Relaxed surfaces of CsCdBr3 (Pnma)

Miller indices refer to the conventional cell with roughly a = 9.8 Å, b = 4.2 Å, c = 16.1 Å. A slab's termination, or an adsorbate's site, needn't be the most stable one. Unless it was free, the lattice is the bulk crystal's, which may come from another functional.

A (111) slab (36 Br, 12 Cd and 12 Cs atoms), relaxed in r2SCAN+rVV10 with the first 24 atoms held:
60
Lattice="10.5559 0 0 1.689 16.6918 0 0 0 27.9631" pbc="T T F"
Br 6.284 2.262 11.842
Cs 6.751 11.79 11.954
Br 2.822 0.531 12.244
Br 8.944 8.846 12.237
Br 9.423 0.366 12.799
Br 4.99 8.743 12.806
Cs 7.183 5.799 13.089
Br 7.65 15.327 13.201
Br 4.084 13.507 13.535
Br 3.727 5.111 13.742
Cd 2.678 7.554 13.854
Br 1.528 10.107 13.946
Cd 7.112 0.955 14.27
Cs 1.061 2.866 14.379
Cs 11.184 13.826 14.429
Cd 5.133 15.737 14.537
Br 10.717 6.585 14.862
Cd 9.566 9.138 14.954
Br 8.518 11.581 15.065
Br 8.161 3.185 15.272
Br 4.595 1.365 15.607
Cs 5.062 10.893 15.719
Br 7.255 7.949 16.001
Br 2.822 16.326 16.009
Cs 8.548 12.674 8.095
Br 10.575 9.822 8.466
Br 6.45 9.834 8.905
Br 0.511 1.301 8.951
Cs 8.707 7.019 9.1
Br 9.086 16.626 9.229
Br 5.89 14.583 9.558
Br 5.259 6.208 9.671
Cd 4.396 8.661 10.182
Br 3.143 11.037 10.341
Cs 2.464 14.729 10.448
Cd 8.986 1.696 10.509
Cs 2.753 3.821 10.455
Cd 6.941 16.553 10.931
Br 1.839 7.482 11.111
Cd 11.217 10.099 11.062
Br 9.707 4.164 11.19
Br 10.179 12.614 11.247
Br 9.45 16.182 16.539
Br 3.379 7.741 16.605
Br 6.179 14.329 16.74
Cs 5.416 4.701 17.162
Cd 1.043 6.626 17.415
Br 2.418 12.54 17.445
Br 10.714 9.354 17.575
Br 1.912 4.185 17.747
Cd 5.272 -0.001 17.876
Cd 3.069 14.889 18.318
Cd 8.319 8.453 18.406
Cs 9.401 12.893 18.43
Cs 9.737 1.909 18.514
Br 9.34 6.112 18.951
Br 6.283 1.927 19.285
Br 6.918 10.296 19.36
Br 4.862 16.343 19.558
Br 11.559 15.369 19.859
